Relaxed structures from a DFT study of an O vacancy in amorphous Ga-Zn oxide (Ga:Zn = 2:1)

They can include metastable forms and reference structures, such as a clean host or a free molecule. Learned potentials proposed many of the starting structures, and made any amorphous part.

A periodic cell (Ga48O95Zn24, charge +2), relaxed in r2SCAN:
167
Lattice="12.9388 0 0 0 12.9388 0 0 0 12.9388" pbc="T T T"
Zn 0.304 3.074 0.077
O 4.305 8.278 0.078
O 7.521 1.322 0.15
O 1.318 8.855 0.304
O 9.876 12.336 0.295
O 8.888 4.874 0.438
Ga 9.29 1.113 0.571
O 4.978 2.713 0.57
Zn 3.821 12.784 0.63
Ga 4.339 6.582 0.764
Ga 5.221 9.631 0.918
O 6.974 9.007 0.979
O 6.121 6.063 1.078
Ga 1.146 7.218 1.15
O 11.564 10.024 1.052
Ga 10.183 5.984 1.186
O 1.917 12.453 1.449
Ga 6.319 1.733 1.477
Ga 10.653 11.537 1.715
O 9.737 7.736 1.76
O 2.798 6.765 1.877
O 10.176 1.705 2.048
O 0.396 2.559 1.953
O 4.822 0.64 2.059
O 12.615 7.34 2.233
Ga 11.315 8.6 2.231
O 12.17 12.538 2.198
Ga 11.947 1.45 2.449
Zn 7.893 7.941 2.354
O 10.838 5.086 2.603
Zn 4.251 2.537 2.722
O 4.783 9.669 2.693
O 3.003 3.905 2.765
O 6.195 3.26 2.936
Zn 6.399 5.169 2.877
O 9.285 11.24 2.933
Ga 0.896 11.94 2.885
O 7.387 1.039 3.039
O 1.124 10.09 3.185
Ga 1.258 3.547 3.251
Zn 3.033 10.023 3.271
Ga 2.953 5.674 3.406
O 8.017 6.146 3.541
O 4.849 6.165 3.478
O 1.019 5.3 3.66
Ga 8.001 12.364 3.687
Zn 4.805 12.712 3.842
Ga 9.492 4.994 3.863
Zn 12.247 6.175 3.908
O 11.316 9.382 3.918
Zn 9.814 1.785 4.087
O 7.623 8.908 4.071
Ga 5.961 9.797 4.167
O 6.423 11.564 4.216
O 11.79 1.755 4.269
Ga 6.663 2.198 4.423
O 8.794 3.38 4.415
Zn 9.488 9.916 4.407
O 3.363 11.566 4.361
O 4.827 1.613 4.606
Ga 0.133 9.369 4.629
O 0.883 12.68 4.57
O 1.502 2.792 4.934
O 8.997 0.274 5.017
O 10.626 5.812 5.098
Ga 4.798 6.978 5.119
O 0.303 7.612 5.142
O 3.069 6.293 5.245
Zn 7.828 7.312 5.227
Ga 0.357 1.342 5.287
O 4.832 8.835 5.31
Ga 2.218 11.73 5.805
O 0.928 10.315 6.017
O 6.262 6.516 6.1
O 7.061 2.235 6.249
Ga 1.578 6.804 6.156
O 9.177 10.594 6.155
Zn 3.884 1.695 6.275
Zn 8.745 3.204 6.376
O 9.172 7.793 6.645
Ga 9.189 12.382 6.627
O 2.227 0.51 6.652
Ga 1.45 3.57 6.671
Ga 9.961 6.111 6.771
O 0.111 2.195 6.99
O 8.458 5.017 7.045
O 0.859 5.303 7.077
Zn 4.063 9.195 7.114
O 3.205 3.317 7.213
O 3.431 10.986 7.182
O 10.087 2.513 7.501
O 2.327 7.903 7.492
O 10.761 12.717 7.487
Ga 6.804 5.654 7.609
Ga 9.159 9.406 7.564
O 4.938 0.808 7.705
Zn 0.938 9.321 7.662
O 7.695 12.599 7.741
Ga 6.72 1.27 7.81
Ga 11.537 1.472 7.966
O 10.97 5.418 8.117
O 12.634 7.814 8.278
Ga 1.541 0.783 8.363
O 5.818 4.336 8.424
Ga 12.652 6.007 8.438
Ga 4.127 12.223 8.373
O 4.711 8.002 8.494
O 7.634 9.759 8.535
O 10.553 10.036 8.639
O 12.809 0.222 8.776
Ga 4.04 3.901 8.79
Ga 11.637 11.669 8.847
Zn 10.171 3.786 8.913
O 7.375 6.756 8.99
Ga 3.186 7.179 9.077
O 0.151 10.384 9.108
Ga 7.285 11.449 9.176
Zn 6.391 8.418 9.274
O 7.294 1.944 9.444
O 1.742 2.324 9.365
O 3.073 5.322 9.416
O 2.66 12.66 9.404
Ga 11.748 8.879 9.466
O 5.431 11.543 9.512
O 11.554 2.404 9.728
Zn 7.09 3.78 9.863
O 10.242 7.55 10.036
Zn 0.267 3.354 10.143
O 0.099 5.34 10.113
Ga 8.789 6.436 10.081
Zn 1.661 11.158 10.183
O 9.025 4.589 10.266
O 4.266 2.985 10.493
O 10.933 12.312 10.478
O 3.201 10.076 10.64
O 2.306 7.31 10.675
O 7.92 12.092 10.744
Ga 2.692 2.108 10.958
O 6.228 9.34 11.013
Zn 7.78 1.036 11.075
Ga 11.34 1.061 11.076
Ga 4.877 10.635 11.059
Ga 2.295 5.497 11.296
O 11.967 9.028 11.318
Zn 9.549 11.412 11.513
O 6.533 4.434 11.573
O 1.677 3.595 11.658
O 9.752 1.816 11.806
Ga 12.345 5.674 11.827
O 8.05 7.062 11.767
Ga 10.366 8.208 11.789
Zn 2.742 8.72 11.903
O 0.666 11.407 11.898
Zn 9.804 3.783 11.985
O 9.201 9.568 12.03
Ga 4.889 3.815 12.111
O 2.697 0.749 12.163
Ga 7.525 8.848 12.181
O 12.707 1.229 12.346
O 11.708 4.031 12.281
O 3.851 5.351 12.374
O 11.047 6.711 12.623
Ga 12.902 9.917 12.648
Ga 7.33 5.601 12.716
O 0.981 5.979 12.705
Ga 1.094 0.006 12.783
O 4.831 11.167 12.866

A periodic cell (Ga48O95Zn24, charge +2), relaxed in HSE06:
167
Lattice="12.9388 0 0 0 12.9388 0 0 0 12.9388" pbc="T T T"
Zn 0.294 3.071 0.081
O 4.308 8.272 0.094
O 7.526 1.313 0.164
O 1.31 8.844 0.294
O 9.871 12.328 0.305
O 8.892 4.888 0.427
Ga 9.294 1.105 0.57
O 4.998 2.722 0.579
Zn 3.822 12.782 0.627
Ga 4.341 6.573 0.762
Ga 5.229 9.627 0.918
O 6.976 8.999 0.971
O 6.114 6.042 1.07
Ga 1.15 7.213 1.143
O 11.571 10.03 1.056
Ga 10.185 5.992 1.177
O 1.91 12.463 1.447
Ga 6.327 1.726 1.487
Ga 10.659 11.54 1.721
O 9.752 7.741 1.755
O 2.797 6.747 1.868
O 10.178 1.687 2.048
O 0.382 2.567 1.963
O 4.825 0.644 2.053
O 12.625 7.347 2.228
Ga 11.327 8.603 2.227
O 12.172 12.539 2.206
Zn 7.917 7.962 2.359
Ga 11.945 1.446 2.459
O 10.834 5.103 2.595
Zn 4.259 2.546 2.707
O 4.795 9.68 2.689
O 2.995 3.896 2.782
Zn 6.403 5.167 2.879
O 9.294 11.251 2.941
Ga 0.901 11.948 2.889
O 6.2 3.251 2.951
O 7.375 1.031 3.057
O 1.133 10.103 3.189
Ga 1.252 3.546 3.258
Zn 3.045 10.032 3.281
Ga 2.95 5.667 3.404
O 8.023 6.147 3.539
O 4.844 6.154 3.479
O 1.021 5.297 3.66
Ga 8.002 12.362 3.696
Zn 4.81 12.711 3.839
Ga 9.502 5.005 3.862
Zn 12.255 6.182 3.904
O 11.331 9.379 3.913
Zn 9.811 1.784 4.085
O 7.628 8.912 4.073
Ga 5.969 9.793 4.162
O 6.427 11.558 4.216
O 11.789 1.744 4.272
Ga 6.636 2.18 4.434
O 8.828 3.393 4.42
Zn 9.512 9.932 4.417
O 3.356 11.578 4.361
O 4.816 1.606 4.615
Ga 0.144 9.373 4.623
O 0.885 12.69 4.57
O 1.484 2.799 4.943
O 8.997 0.268 5.022
O 10.626 5.834 5.093
Ga 4.796 6.972 5.111
O 0.32 7.623 5.145
O 3.069 6.299 5.236
Zn 7.824 7.313 5.225
Ga 0.351 1.345 5.29
O 4.84 8.826 5.298
Ga 2.217 11.736 5.806
O 0.928 10.322 6.011
O 6.255 6.517 6.099
O 7.059 2.231 6.249
Ga 1.583 6.801 6.155
O 9.184 10.598 6.163
Zn 3.876 1.692 6.289
Zn 8.741 3.213 6.371
O 9.169 7.797 6.648
Ga 9.186 12.384 6.632
O 2.217 0.508 6.66
Ga 1.441 3.566 6.678
Ga 9.96 6.12 6.762
O 0.1 2.197 6.988
O 8.456 5.029 7.035
O 0.862 5.304 7.077
Zn 4.065 9.195 7.101
O 3.193 3.317 7.228
O 3.441 10.989 7.171
O 10.082 2.514 7.503
O 2.321 7.897 7.494
O 10.746 12.72 7.502
Ga 6.806 5.66 7.604
Ga 9.157 9.408 7.566
O 4.941 0.796 7.704
Zn 0.924 9.318 7.65
O 7.693 12.599 7.743
Ga 6.717 1.265 7.81
Ga 11.528 1.473 7.965
O 10.974 5.425 8.097
O 12.631 7.815 8.287
Ga 1.535 0.771 8.371
O 5.814 4.348 8.421
Ga 12.651 6.011 8.432
Ga 4.126 12.216 8.371
O 4.701 8.014 8.498
O 7.632 9.764 8.529
O 10.553 10.033 8.638
O 12.8 0.22 8.759
Ga 4.041 3.911 8.792
Zn 10.184 3.797 8.902
Ga 11.63 11.673 8.852
O 7.375 6.753 8.988
Ga 3.185 7.181 9.074
O 0.144 10.385 9.104
Ga 7.278 11.448 9.171
Zn 6.388 8.416 9.271
O 7.27 1.938 9.45
O 1.731 2.305 9.377
O 3.077 5.328 9.416
O 2.656 12.643 9.392
Ga 11.75 8.888 9.464
O 5.428 11.538 9.514
O 11.552 2.397 9.728
Zn 7.084 3.779 9.857
O 10.233 7.546 10.035
Zn 0.264 3.355 10.143
O 0.082 5.339 10.103
Ga 8.781 6.435 10.082
Zn 1.661 11.149 10.189
O 9.024 4.591 10.255
O 4.255 2.995 10.498
O 10.937 12.313 10.485
O 2.32 7.302 10.676
O 3.204 10.079 10.659
O 7.921 12.087 10.734
Ga 2.685 2.119 10.962
O 6.228 9.335 11.016
Zn 7.766 1.026 11.079
Ga 11.337 1.062 11.077
Ga 4.881 10.63 11.061
Ga 2.304 5.496 11.297
O 11.962 9.034 11.315
Zn 9.543 11.411 11.519
O 6.535 4.424 11.575
O 1.673 3.601 11.657
O 9.755 1.813 11.815
Ga 12.351 5.673 11.821
O 8.036 7.055 11.761
Ga 10.369 8.204 11.777
Zn 2.751 8.711 11.908
O 0.67 11.402 11.909
Zn 9.806 3.785 11.978
O 9.2 9.554 12.025
Ga 4.894 3.813 12.115
O 2.695 0.756 12.159
Ga 7.527 8.841 12.178
O 12.711 1.226 12.338
O 11.71 4.037 12.274
O 3.855 5.344 12.374
O 11.052 6.712 12.613
Ga 12.9 9.914 12.647
Ga 7.327 5.595 12.712
O 0.983 5.981 12.695
Ga 1.097 0.007 12.778
O 4.839 11.16 12.866

A periodic cell (Ga48O95Zn24, charge +2), relaxed in r2SCAN:
167
Lattice="12.9388 0 0 0 12.9388 0 0 0 12.9388" pbc="T T T"
Zn 0.483 2.985 0.049
O 7.52 1.251 0.077
O 3.838 5.329 0.139
O 1.222 8.82 0.176
O 9.943 12.363 0.199
Ga 9.325 1.129 0.301
Ga 5.489 4.471 0.273
O 4.237 8.284 0.309
Zn 3.826 12.667 0.481
O 8.928 4.894 0.553
Zn 10.478 3.715 0.934
Ga 5.205 9.723 0.899
O 6.934 9.066 0.98
O 11.608 10.102 1.074
O 6.095 5.96 1.221
Ga 10.028 6.264 1.186
Ga 1.016 7.325 1.22
O 5.38 2.963 1.296
Ga 4.352 6.785 1.364
O 1.952 12.446 1.37
Ga 6.347 1.413 1.468
O 10.32 1.925 1.661
Ga 10.644 11.591 1.666
O 5.068 0.172 1.82
O 9.712 7.951 1.822
O 0.449 2.547 1.94
O 2.569 7.055 2.148
O 12.179 12.556 2.149
O 12.514 7.387 2.337
Ga 11.32 8.738 2.288
Ga 11.98 1.434 2.376
O 10.699 5.051 2.428
Zn 7.863 8.102 2.369
O 4.812 9.829 2.681
O 2.987 4.114 2.839
Ga 0.929 11.93 2.812
O 9.281 11.429 2.924
O 7.353 1.28 3.099
Zn 4.515 3.096 3.143
Zn 6.467 5.451 3.068
Ga 1.272 3.55 3.237
O 1.132 10.082 3.179
Zn 3.047 9.997 3.304
O 4.739 6.542 3.351
Ga 2.711 5.836 3.542
O 8.145 6.327 3.588
Ga 7.979 12.542 3.7
Zn 4.75 12.754 3.71
O 0.901 5.256 3.762
Ga 9.509 5.042 3.854
O 6.056 3.906 4.011
O 11.324 9.484 3.984
Zn 12.37 6.393 4.107
O 7.599 9.062 4.07
O 11.813 1.72 4.185
Ga 5.953 9.961 4.169
O 6.434 11.722 4.249
O 3.317 11.633 4.297
Zn 9.972 1.87 4.43
Zn 9.474 10.06 4.388
O 4.828 1.61 4.54
O 8.961 3.429 4.54
O 0.86 12.672 4.489
Ga 6.683 2.332 4.614
Ga 0.159 9.429 4.677
O 1.453 2.749 4.879
O 10.739 5.857 4.993
O 8.962 0.384 5.065
Ga 4.711 7.164 5.097
Zn 7.76 7.462 5.228
Ga 0.367 1.289 5.294
O 3.047 6.363 5.325
O 0.444 7.703 5.277
O 4.764 9.015 5.278
Ga 2.198 11.764 5.762
O 0.867 10.437 6.044
O 6.177 6.709 6.072
O 9.099 10.711 6.128
Zn 3.785 1.67 6.183
O 7.152 2.25 6.384
Ga 9.93 6.235 6.55
Ga 1.648 6.822 6.45
O 9.224 7.936 6.49
O 2.08 0.546 6.612
Zn 8.793 3.315 6.58
Ga 1.254 3.622 6.565
O 8.386 5.193 6.683
Ga 9.109 12.465 6.674
O 12.827 2.292 6.864
O 2.995 3.239 7.037
O 0.571 5.323 7.004
O 3.444 11.062 7.109
Zn 4.133 9.284 7.164
Ga 6.771 5.679 7.482
Ga 9.201 9.485 7.495
O 10.691 12.818 7.488
O 2.405 8.129 7.561
O 4.884 0.84 7.661
Zn 0.961 9.406 7.66
O 7.623 12.624 7.793
Ga 6.663 1.3 7.873
O 9.882 2.542 7.905
Ga 11.478 1.564 7.999
O 10.682 5.671 8.111
O 5.712 4.414 8.247
O 2.923 5.637 8.345
Ga 4.142 12.231 8.336
Ga 1.556 0.75 8.402
Ga 3.86 4.113 8.414
O 12.748 7.799 8.356
Ga 12.475 6.014 8.47
O 4.834 8.123 8.542
O 7.699 9.729 8.516
O 10.654 10.069 8.469
O 12.796 0.234 8.649
Ga 11.659 11.691 8.755
O 7.586 6.655 8.857
Ga 3.317 7.237 9.076
O 0.168 10.406 9.107
Ga 7.254 11.383 9.157
Ga 9.316 6.222 9.342
Zn 6.597 8.271 9.264
O 1.673 2.293 9.395
Ga 11.765 8.916 9.444
O 5.392 11.421 9.448
O 2.675 12.598 9.396
O 7.163 2.028 9.515
O 11.64 2.324 9.803
Zn 9.712 3.045 9.794
O 10.274 7.678 9.866
Zn 6.122 3.572 10.025
O 4.169 3.23 10.08
Zn 0.281 3.409 10.112
O 12.75 5.29 10.14
Zn 1.716 11.05 10.159
O 9.143 4.761 10.442
O 11.011 12.211 10.445
O 3.146 9.778 10.529
O 7.907 12.03 10.706
O 2.779 6.902 10.826
Ga 2.836 2.246 10.859
Ga 4.831 10.386 10.912
Zn 7.73 0.955 10.998
O 6.222 9.156 10.989
Ga 11.417 0.943 11.066
O 11.814 9.095 11.296
Zn 9.573 11.358 11.431
O 9.707 1.699 11.494
O 1.795 3.659 11.672
O 6.529 4.428 11.698
Ga 10.175 8.123 11.663
Ga 8.122 5.308 11.913
Ga 2.454 5.422 11.889
Ga 12.281 5.604 11.924
O 8.354 7.145 11.875
O 0.749 11.392 11.852
Zn 2.779 8.526 11.957
O 9.156 9.602 12.028
O 2.781 0.878 12.106
Ga 7.52 8.781 12.21
O 12.752 1.187 12.347
O 11.819 3.954 12.53
O 11.058 6.777 12.639
Ga 12.829 9.941 12.554
Ga 1.19 0.012 12.685
O 4.75 11.07 12.654
O 0.924 5.992 12.84

A periodic cell (Ga48O95Zn24, charge +2), relaxed in HSE06:
167
Lattice="12.9388 0 0 0 12.9388 0 0 0 12.9388" pbc="T T T"
O 7.53 1.242 0.09
Zn 0.477 2.979 0.054
O 3.842 5.316 0.127
O 1.221 8.802 0.17
O 9.938 12.354 0.214
Ga 9.331 1.119 0.3
Ga 5.493 4.462 0.265
O 4.242 8.271 0.321
O 8.936 4.899 0.534
Zn 3.829 12.667 0.481
Zn 10.479 3.72 0.935
Ga 5.211 9.71 0.899
O 6.937 9.059 0.973
O 11.616 10.099 1.081
O 6.084 5.936 1.226
Ga 10.029 6.264 1.174
Ga 1.021 7.313 1.218
O 5.384 2.952 1.277
Ga 4.353 6.765 1.36
O 1.948 12.456 1.367
Ga 6.356 1.41 1.474
O 10.33 1.922 1.645
Ga 10.653 11.588 1.672
O 5.066 0.186 1.82
O 9.729 7.947 1.82
O 0.441 2.553 1.948
O 2.573 7.023 2.135
O 12.182 12.556 2.152
O 12.533 7.392 2.344
Ga 11.333 8.732 2.289
Ga 11.98 1.431 2.376
O 10.689 5.058 2.417
Zn 7.888 8.125 2.371
O 4.823 9.839 2.677
Ga 0.935 11.938 2.815
O 2.982 4.104 2.857
O 9.295 11.438 2.934
O 7.343 1.271 3.115
Zn 4.518 3.088 3.119
Zn 6.477 5.446 3.076
Ga 1.267 3.551 3.242
O 1.142 10.094 3.184
O 4.739 6.535 3.349
Zn 3.06 10.01 3.314
Ga 2.715 5.828 3.544
O 8.152 6.325 3.589
Ga 7.981 12.538 3.708
Zn 4.755 12.751 3.709
O 0.907 5.256 3.762
Ga 9.529 5.058 3.858
O 6.066 3.88 3.987
O 11.341 9.472 3.985
Zn 12.398 6.412 4.133
O 7.606 9.066 4.07
O 11.801 1.701 4.179
Ga 5.962 9.956 4.163
O 6.439 11.714 4.246
O 3.307 11.646 4.295
Zn 9.961 1.868 4.428
Zn 9.504 10.076 4.401
O 4.81 1.606 4.549
O 0.86 12.682 4.487
Ga 6.642 2.309 4.628
O 9.008 3.454 4.559
Ga 0.175 9.428 4.675
O 1.425 2.756 4.884
O 10.744 5.891 4.992
O 8.96 0.378 5.071
Ga 4.717 7.16 5.088
Zn 7.763 7.465 5.223
Ga 0.349 1.291 5.288
O 3.052 6.372 5.317
O 0.471 7.713 5.301
O 4.775 9.008 5.267
Ga 2.195 11.772 5.762
O 0.866 10.447 6.038
O 6.178 6.707 6.064
O 9.106 10.715 6.136
Zn 3.766 1.669 6.199
O 7.144 2.244 6.384
Ga 9.928 6.246 6.548
Ga 1.678 6.809 6.475
O 9.217 7.941 6.498
O 2.072 0.545 6.619
Zn 8.782 3.325 6.58
Ga 1.233 3.614 6.568
O 8.387 5.206 6.697
Ga 9.097 12.466 6.68
O 12.81 2.286 6.857
O 2.976 3.25 7.04
O 0.575 5.321 7.015
Zn 4.127 9.289 7.149
O 3.458 11.074 7.093
Ga 6.772 5.694 7.483
Ga 9.2 9.489 7.499
O 10.662 12.819 7.515
O 2.4 8.145 7.569
Zn 0.931 9.399 7.644
O 4.875 0.836 7.665
O 7.609 12.626 7.79
Ga 6.65 1.298 7.874
O 9.886 2.557 7.907
Ga 11.465 1.558 7.997
O 10.679 5.695 8.108
O 5.702 4.437 8.242
O 2.938 5.674 8.295
Ga 4.137 12.228 8.337
Ga 1.544 0.733 8.405
Ga 3.853 4.139 8.394
O 12.746 7.798 8.373
Ga 12.469 6.017 8.47
O 4.83 8.14 8.54
O 7.701 9.745 8.516
O 10.657 10.063 8.468
O 12.783 0.226 8.622
Ga 11.65 11.688 8.765
O 7.585 6.666 8.857
Ga 3.321 7.254 9.072
O 0.161 10.403 9.107
Ga 7.244 11.391 9.155
Ga 9.311 6.234 9.338
Zn 6.593 8.286 9.259
O 1.661 2.271 9.401
O 2.663 12.578 9.384
O 7.115 2.015 9.522
Ga 11.765 8.919 9.451
O 5.387 11.425 9.455
O 11.64 2.306 9.803
Zn 9.739 3.061 9.797
O 10.274 7.68 9.871
Zn 6.096 3.576 10.017
O 4.139 3.26 10.065
Zn 0.275 3.4 10.115
O 12.74 5.282 10.133
Zn 1.714 11.032 10.165
O 9.136 4.771 10.429
O 3.155 9.775 10.546
O 11.019 12.203 10.457
O 7.908 12.038 10.695
O 2.79 6.885 10.815
Ga 2.829 2.253 10.852
Ga 4.836 10.389 10.919
Zn 7.72 0.96 11.004
O 6.225 9.161 10.995
Ga 11.416 0.936 11.068
O 11.817 9.092 11.301
Zn 9.56 11.362 11.44
O 9.709 1.688 11.496
O 1.789 3.658 11.669
O 6.532 4.427 11.693
Ga 10.179 8.122 11.662
Ga 8.122 5.308 11.902
Ga 2.456 5.415 11.888
Ga 12.286 5.602 11.919
O 8.354 7.143 11.874
O 0.758 11.38 11.866
Zn 2.79 8.508 11.959
O 9.158 9.593 12.025
O 2.783 0.879 12.092
Ga 7.524 8.777 12.207
O 12.76 1.179 12.338
O 11.824 3.958 12.53
O 11.06 6.771 12.631
Ga 12.834 9.931 12.559
Ga 1.198 0.008 12.678
O 4.755 11.06 12.662
O 0.927 5.994 12.826

A periodic cell (Ga48O95Zn24), relaxed in r2SCAN:
167
Lattice="12.9388 0 0 0 12.9388 0 0 0 12.9388" pbc="T T T"
Zn 0.548 2.993 0.122
O 10.052 12.338 0.135
O 1.345 8.845 0.162
O 7.477 1.217 0.251
Ga 5.442 4.493 0.296
O 8.97 4.746 0.386
O 3.782 5.374 0.375
O 4.353 8.255 0.363
Zn 3.744 12.676 0.475
Ga 9.169 0.848 0.857
O 6.994 9.389 0.874
Ga 5.202 9.8 0.881
O 11.783 10.095 1.085
O 5.169 2.962 1.24
O 6.171 5.908 1.186
Ga 10.002 6.08 1.171
Ga 1.059 7.401 1.24
O 10.433 2.106 1.399
O 1.889 12.448 1.367
Ga 6.174 1.47 1.534
Ga 4.448 6.834 1.54
O 9.746 7.799 1.735
Ga 10.654 11.56 1.692
O 4.99 0.12 1.82
O 0.572 2.564 1.963
Zn 8.258 8.937 2.241
O 12.144 12.632 2.173
Ga 11.981 1.578 2.255
O 2.589 7.233 2.304
O 12.54 7.434 2.321
Ga 11.236 8.797 2.35
O 10.76 4.997 2.432
O 4.782 9.946 2.644
O 9.192 12.932 2.572
O 9.76 10.264 2.685
Ga 0.865 12.007 2.856
Zn 4.151 3.331 3.032
Zn 6.588 5.509 3.059
O 7.003 1.45 3.236
Ga 1.791 3.482 3.159
O 1.131 10.149 3.156
Zn 3.027 10.102 3.242
O 5.126 6.906 3.287
O 0.988 5.159 3.505
Zn 12.151 5.874 3.538
O 8.278 6.113 3.704
Ga 7.746 12.733 3.748
Zn 4.639 12.826 3.737
O 5.734 4.028 3.923
Ga 9.572 4.833 3.865
Ga 2.053 6.571 3.935
Zn 9.749 1.581 3.989
O 7.531 9.049 4.037
O 11.635 1.786 4.057
Ga 5.92 9.927 4.141
O 11.526 9.142 4.215
O 6.328 11.722 4.227
O 3.209 11.702 4.304
O 8.934 3.243 4.442
O 4.616 1.634 4.643
Zn 9.834 10.03 4.591
O 0.777 12.749 4.564
Ga 6.315 2.484 4.681
Ga 0.36 9.299 4.657
O 1.323 2.813 4.877
O 10.86 5.606 5.018
Ga 0.128 1.414 5.147
Ga 4.839 7.15 5.051
Zn 7.846 7.436 5.064
O 1.108 7.654 5.12
O 8.772 0.364 5.171
O 4.744 9.012 5.282
O 3.25 6.223 5.354
Ga 2.145 11.828 5.807
O 0.891 10.409 6.038
O 6.288 6.725 6.066
O 9.109 10.659 6.168
Zn 3.708 1.682 6.311
O 6.971 2.371 6.406
Zn 8.8 3.158 6.395
Ga 9.958 6.139 6.479
O 9.287 7.875 6.454
Ga 1.169 3.561 6.573
O 8.452 5.062 6.728
Ga 9.056 12.428 6.714
O 2.149 0.533 6.768
O 12.713 2.266 6.832
Ga 2.1 6.619 6.791
O 0.693 5.319 7.037
O 2.915 3.292 7.127
Zn 4.182 9.338 7.138
O 3.481 11.105 7.1
Ga 6.847 5.651 7.446
Ga 9.228 9.402 7.516
O 10.659 12.715 7.497
Zn 0.941 9.381 7.635
O 2.47 8.221 7.688
O 4.879 0.92 7.812
O 9.759 2.375 7.813
O 7.579 12.643 7.833
Ga 6.674 1.353 7.907
Ga 11.409 1.481 7.99
O 10.732 5.625 8.072
O 5.708 4.467 8.265
O 3.087 5.848 8.292
O 12.738 7.8 8.282
Ga 3.858 4.197 8.411
Ga 12.51 6.007 8.413
Ga 4.122 12.27 8.351
Ga 1.522 0.726 8.508
O 4.938 8.202 8.525
O 10.662 9.999 8.512
O 12.769 0.176 8.601
O 7.758 9.765 8.556
O 7.662 6.652 8.815
Ga 11.648 11.643 8.783
O 0.169 10.361 9.13
Ga 3.42 7.465 9.221
Zn 6.693 8.263 9.237
Ga 7.248 11.41 9.204
Ga 9.372 6.138 9.304
O 5.38 11.413 9.444
O 1.517 2.272 9.523
Ga 11.792 8.855 9.468
O 2.667 12.549 9.465
O 7.256 2.056 9.58
Zn 9.436 2.894 9.659
O 11.463 2.221 9.773
O 10.326 7.581 9.894
Zn 6.084 3.548 10.009
O 4.11 3.279 10.054
O 12.872 5.327 10.078
Zn 1.744 10.961 10.156
Zn 0.029 3.345 10.261
O 9.063 4.687 10.395
O 3.173 9.592 10.431
O 10.954 12.205 10.437
O 7.88 12.066 10.763
Ga 2.78 2.298 10.886
O 2.942 6.845 10.899
Ga 4.819 10.343 10.859
O 6.227 9.141 10.958
Ga 11.264 0.921 11.162
Zn 7.792 0.991 11.197
O 11.899 8.968 11.326
Zn 9.552 11.332 11.451
O 9.632 1.812 11.614
O 6.43 4.442 11.675
Ga 10.211 8.043 11.694
O 1.885 3.693 11.793
O 0.787 11.367 11.822
Ga 8.031 5.32 11.861
Ga 12.377 5.656 11.852
O 8.315 7.135 11.864
Ga 2.51 5.428 12.006
Zn 2.901 8.483 12.028
O 9.204 9.545 11.983
O 2.735 0.897 12.108
O 11.99 3.891 12.18
Ga 7.53 8.792 12.174
O 12.718 1.196 12.321
O 11.03 6.627 12.598
Ga 12.888 9.916 12.564
O 4.607 11.045 12.579
Ga 1.137 0.01 12.671
Zn 10.24 3.358 12.828
O 0.952 6.054 12.864
